Relaxed point defects in AlPO4 (P2/c)

Each is one defect in a periodic cell, named by the atoms that it adds and removes. Nearby atoms may have rearranged, and its site needn't be the most stable one. Unless it was free, the lattice is the bulk crystal's, which may come from another functional.

One interstitial Al atom (Al13O48P12, charge +3), loosely relaxed in r2SCAN:
73
Lattice="0 9.7446 0 0.0296 4.8723 -8.7395 -10.8801 0 0.0121" pbc="T T T"
P -9.023 8.425 -8.673
O -7.797 9.278 -8.721
P -8.986 13.273 -8.663
Al -3.655 8.618 -8.591
O -8.593 11.813 -8.568
Al -3.65 13.436 -8.566
O -8.691 6.96 -8.47
O -3.027 10.236 -8.524
O -2.97 5.321 -8.391
O -0.776 10.992 -7.775
O -5.922 11.109 -7.67
O -6 6.245 -7.641
O -0.718 6.114 -7.538
O -9.905 8.73 -7.309
O -9.565 13.684 -7.296
O -4.308 8.031 -7.1
O -4.276 12.897 -7.042
Al 0.021 7.413 -6.557
Al -10.857 4.718 -6.546
P -5.42 7.14 -6.55
Al -10.853 10.155 -6.546
P -5.421 12.01 -6.549
O -6.568 12.893 -6.056
O -6.536 8.029 -6.001
O -1.264 3.935 -5.808
O -0.93 8.732 -5.794
O -10.116 6.115 -5.566
O -4.838 6.249 -5.458
O -4.918 11.11 -5.429
O -10.055 10.989 -5.323
O -7.868 5.321 -4.705
O -2.142 6.961 -4.636
O -7.808 10.235 -4.567
Al -7.189 3.692 -4.532
Al -7.183 8.616 -4.506
O -2.244 11.813 -4.539
P -1.85 3.528 -4.443
P -1.812 8.427 -4.434
O -3.041 9.278 -4.386
P -9.031 6.193 -4.327
O -8.687 7.661 -4.291
Al -3.64 6.032 -4.227
Al -3.706 10.908 -4.227
P -9.017 11.08 -4.187
O -3.059 4.395 -4.124
O -8.612 2.79 -4.047
O -0.766 3.69 -3.39
O -5.961 3.522 -3.314
O -0.849 8.669 -3.311
O -6.035 8.386 -3.24
O -9.768 5.751 -3.1
O -9.657 10.591 -2.899
O -4.373 1.65 -2.699
O -4.242 6.696 -2.742
P -5.444 2.624 -2.192
Al -0.02 4.738 -2.242
P -5.416 7.492 -2.17
Al -10.85 9.611 -2.12
O -6.486 6.516 -1.664
O -6.616 1.824 -1.62
O -1.212 5.716 -1.457
O -1.105 0.877 -1.262
O -4.827 3.518 -1.122
O -10.017 3.792 -1.055
O -4.903 8.392 -1.047
O -10.105 8.563 -0.971
O -2.254 7.662 -0.308
P -1.848 6.208 -0.168
O -7.807 9.267 -0.248
Al -7.222 1.159 -0.138
O -2.181 2.788 -0.066
Al -7.159 6.035 -0.138
P -1.838 1.32 -0.034

One interstitial Al atom (Al13O48P12, charge +1), loosely relaxed in r2SCAN:
73
Lattice="0 9.7446 0 0.0296 4.8723 -8.7395 -10.8801 0 0.0121" pbc="T T T"
P -1.881 6.096 -8.667
O -2.401 7.511 -8.658
O -3.006 10.295 -8.725
O -7.65 14.16 -8.7
Al -7.074 6.05 -8.627
P -8.971 8.432 -8.487
O -8.681 11.923 -8.523
P -8.991 13.414 -8.514
O -3.163 5.167 -8.348
O -8.467 7.009 -8.263
O -0.767 10.779 -7.717
O -6.07 11.155 -7.741
O -0.857 5.91 -7.584
O -4.91 8.544 -7.629
O -4.468 13.031 -7.397
O -5.763 6.198 -7.325
O -9.607 4.048 -7.175
O -9.542 8.947 -7.177
Al -4.282 5.036 -6.712
P -5.459 12 -6.671
P -5.471 7.627 -6.573
Al 0.008 9.827 -6.493
Al 0.002 4.942 -6.401
O -6.79 8.17 -6.074
O -6.466 12.927 -6.016
O -1.144 8.769 -5.755
O -1.236 3.966 -5.685
O -4.662 11.167 -5.705
O -4.472 7.329 -5.515
O -10.22 10.89 -5.293
O -10.117 5.903 -5.175
O -7.723 5.365 -4.631
Al -7.289 3.677 -4.539
Al -3.576 5.939 -4.461
Al -7.401 8.612 -4.483
O -7.941 10.258 -4.455
O -2.203 11.827 -4.452
O -2.086 6.915 -4.398
P -1.748 8.388 -4.402
P -1.729 3.523 -4.298
Al -3.609 10.832 -4.32
O -8.77 2.83 -4.24
P -9.004 6.087 -4.16
O -3.013 9.223 -4.168
P -9.194 11.115 -4.202
O -8.714 7.573 -4.034
O -2.847 4.41 -3.79
O -6.088 8.359 -3.388
O -6.199 3.26 -3.291
O -0.565 3.537 -3.311
O -0.746 8.675 -3.285
O -4.579 6.342 -3.057
O -4.526 11.181 -2.902
O -9.423 5.525 -2.804
O -9.787 10.789 -2.839
P -5.49 7.357 -2.417
P -5.408 2.493 -2.262
Al -10.695 4.546 -2.119
Al -0.044 9.707 -2.094
O -6.616 6.612 -1.706
O -4.555 3.509 -1.535
O -1.006 5.621 -1.446
O -4.694 8.195 -1.403
O -1.396 0.783 -1.279
O -6.34 1.756 -1.308
O -9.99 8.864 -0.892
O -10.083 3.554 -0.823
O -1.998 7.609 -0.316
O -7.828 4.424 -0.217
Al -7.335 6.083 -0.233
P -1.673 6.11 -0.188
Al -3.536 8.356 -0.187
Al -3.703 3.828 -0.093

One interstitial Al atom (Al13O48P12, charge -1), loosely relaxed in r2SCAN:
73
Lattice="0 9.7446 0 0.0296 4.8723 -8.7395 -10.8801 0 0.0121" pbc="T T T"
Al -3.612 8.478 -8.561
P -8.821 8.599 -8.584
O -8.55 11.938 -8.608
P -9.028 13.382 -8.58
O -2.954 10.081 -8.454
O -8.368 7.178 -8.366
Al -0.649 7.851 -7.95
O -0.016 6.298 -7.707
O -5.995 11.105 -7.729
O -0.827 11.222 -7.666
O -5.968 6.13 -7.598
O -9.205 9.307 -7.303
O -4.377 12.944 -7.154
O -9.482 13.73 -7.17
O -4.407 8.03 -7.087
Al -0.04 9.92 -6.671
P -5.408 11.959 -6.602
Al -10.709 5.087 -6.526
P -5.466 7.086 -6.53
O -6.619 7.937 -6.01
O -6.528 12.755 -5.937
O -1.121 4.131 -5.813
O -4.729 11.034 -5.596
O -10.029 10.968 -5.487
O -4.859 6.229 -5.43
O -1.194 9.409 -5.374
O -10.139 5.907 -5.085
O -2.272 7.193 -4.787
O -7.791 5.279 -4.588
O -2.195 11.983 -4.623
Al -7.256 3.629 -4.482
P -1.717 3.672 -4.495
Al -7.29 8.525 -4.519
O -7.855 10.153 -4.544
Al -3.564 6.139 -4.28
P -1.842 8.584 -4.306
P -9.12 10.995 -4.29
Al -3.57 10.973 -4.275
O -2.929 4.542 -4.131
P -9.009 6.071 -4.102
O -8.649 2.686 -4.037
O -8.631 7.542 -4.003
O -3.111 9.341 -3.869
O -0.694 3.758 -3.357
O -5.999 8.352 -3.37
O -6.075 3.603 -3.213
O -0.873 8.372 -3.144
O -9.811 10.496 -3.021
O -4.341 1.874 -2.881
O -4.278 6.632 -2.775
O -9.473 5.585 -2.726
P -5.507 7.395 -2.297
P -5.422 2.674 -2.204
Al -10.802 4.668 -2.083
Al -0.089 9.558 -2.124
O -6.612 6.42 -1.905
O -6.473 1.726 -1.63
O -1.371 10.553 -1.524
O -1.135 5.648 -1.329
O -4.805 3.528 -1.101
O -5.184 8.167 -1.04
O -10.125 3.633 -0.784
O -10.188 8.672 -0.841
O -7.741 4.483 -0.551
O -3.666 0.468 -0.48
O -2.477 7.523 -0.411
Al -7.195 6.113 -0.289
O -7.873 9.382 -0.272
P -2.149 0.794 -0.149
Al -7.166 1.2 -0.136
P -1.842 6.181 -0.075
O -2.266 2.5 -0.01
Al -3.849 8.536 -0.007

One interstitial Al atom (Al13O48P12, atomic moments summing to 0.5 μB), loosely relaxed in r2SCAN:
73
Lattice="0 9.7446 0 0.0296 4.8723 -8.7395 -10.8801 0 0.0121" pbc="T T T"
Al -3.839 13.399 -8.726
Al -3.612 8.446 -8.559
P -8.871 8.564 -8.569
P -9.112 13.392 -8.577
O -8.655 11.936 -8.497
O -8.372 7.162 -8.428
O -2.935 10.053 -8.418
Al -0.623 7.979 -8.053
O -6.035 11.147 -7.731
O -0.835 11.245 -7.656
O -5.981 6.104 -7.615
O -10.823 6.595 -7.428
O -9.388 9.177 -7.261
O -9.62 4.076 -7.214
O -4.409 7.996 -7.091
O -4.401 12.956 -7.143
Al -10.829 10.116 -6.615
P -5.463 12.004 -6.599
Al -10.768 5.198 -6.476
P -5.483 7.058 -6.541
O -6.646 7.912 -6.04
O -6.589 12.826 -5.977
O -1.201 4.228 -5.807
O -1.052 8.951 -5.821
O -4.814 11.093 -5.563
O -4.882 6.211 -5.429
O -10.107 11.023 -5.325
O -10.114 5.788 -4.964
O -2.244 7.056 -4.742
O -2.167 11.98 -4.691
O -7.877 10.151 -4.61
Al -7.203 3.648 -4.452
P -1.75 3.69 -4.499
O -7.727 5.301 -4.455
Al -7.308 8.513 -4.546
P -1.754 8.48 -4.532
Al -3.56 10.987 -4.346
Al -3.618 6.088 -4.247
O -2.966 9.36 -4.247
P -9.074 11.02 -4.208
O -2.996 4.481 -4.076
O -8.59 2.701 -3.98
P -8.982 6.061 -4.017
O -8.65 7.548 -3.987
O -0.713 3.765 -3.366
O -6.002 8.358 -3.412
O -0.765 8.505 -3.379
O -5.957 3.489 -3.265
O -9.692 10.517 -2.911
O -4.259 1.724 -2.843
O -4.334 6.617 -2.751
O -9.446 5.611 -2.621
P -5.534 7.442 -2.295
P -5.352 2.567 -2.22
Al -0.067 9.561 -2.179
Al -10.823 4.687 -2.104
O -6.667 6.523 -1.842
O -6.437 1.653 -1.651
O -1.345 10.55 -1.548
O -1.146 5.661 -1.321
O -4.761 3.444 -1.121
O -5.157 8.287 -1.099
O -10.234 8.626 -0.892
O -10.205 3.622 -0.755
O -7.826 4.538 -0.456
O -2.497 7.518 -0.393
O -3.533 0.458 -0.298
Al -7.273 6.177 -0.251
O -7.927 9.35 -0.273
Al -7.168 1.153 -0.162
P -2.011 0.801 -0.117
P -1.859 6.179 -0.069
O -2.2 2.536 0.001

One interstitial Al atom (Al13O48P12, charge +2, atomic moments summing to 0.5 μB), loosely relaxed in r2SCAN:
73
Lattice="0 9.7446 0 0.0296 4.8723 -8.7395 -10.8801 0 0.0121" pbc="T T T"
P -9.024 13.388 -8.672
O -8.6 7.045 -8.558
P -9.054 8.504 -8.616
Al -3.618 13.499 -8.617
O -3.028 5.387 -8.497
Al -3.517 8.603 -8.522
O -8.633 11.943 -8.548
O -3 10.254 -8.391
O -0.664 5.963 -7.879
O -5.846 6.311 -7.811
O -0.656 10.943 -7.78
O -6.151 11.221 -7.533
O -9.588 8.934 -7.257
O -9.377 4.173 -7.193
O -4.487 13.067 -7.139
O -4.243 8.078 -7.026
Al -0.008 5.062 -6.589
P -5.367 7.151 -6.606
Al -7.687 4.838 -6.499
Al -10.841 9.931 -6.541
P -5.502 12.135 -6.528
O -6.548 7.967 -6.078
O -6.688 3.338 -5.933
O -1.135 3.999 -5.863
O -1.206 8.946 -5.848
O -4.903 6.174 -5.527
O -10.116 6.061 -5.372
O -4.962 11.356 -5.356
O -10.086 10.905 -5.302
O -7.985 5.082 -4.664
O -2.281 7.012 -4.75
O -2.203 11.853 -4.718
P -1.796 3.564 -4.555
P -1.863 8.463 -4.563
O -7.814 10.107 -4.622
Al -7.18 8.497 -4.541
O -3.048 4.395 -4.276
Al -3.645 6.025 -4.303
Al -3.623 10.962 -4.255
Al -7.229 3.516 -4.183
P -9.15 6.111 -4.208
O -3.109 9.304 -4.247
P -9.058 10.883 -4.186
O -8.522 7.463 -4.074
O -8.615 2.576 -3.892
O -0.808 3.704 -3.406
O -0.866 8.533 -3.404
O -5.966 8.345 -3.321
O -5.837 3.624 -3.218
O -9.712 5.627 -2.908
O -9.63 10.317 -2.901
O -4.3 6.556 -2.779
O -4.188 1.787 -2.707
Al -0.113 4.672 -2.151
P -5.379 7.472 -2.218
Al -0.122 9.527 -2.201
P -5.288 2.665 -2.14
O -6.471 1.781 -1.729
O -6.489 6.601 -1.616
O -1.314 10.593 -1.534
O -1.292 5.731 -1.434
O -4.8 8.393 -1.153
O -4.779 3.515 -0.998
O -10.166 3.752 -0.935
O -10.236 8.706 -0.824
O -7.851 4.463 -0.266
O -7.795 9.344 -0.268
Al -7.193 1.292 -0.241
P -1.809 1.302 -0.166
O -2.153 2.781 -0.216
Al -7.246 6.076 -0.155
O -2.225 7.661 -0.159
P -1.801 6.201 -0.071
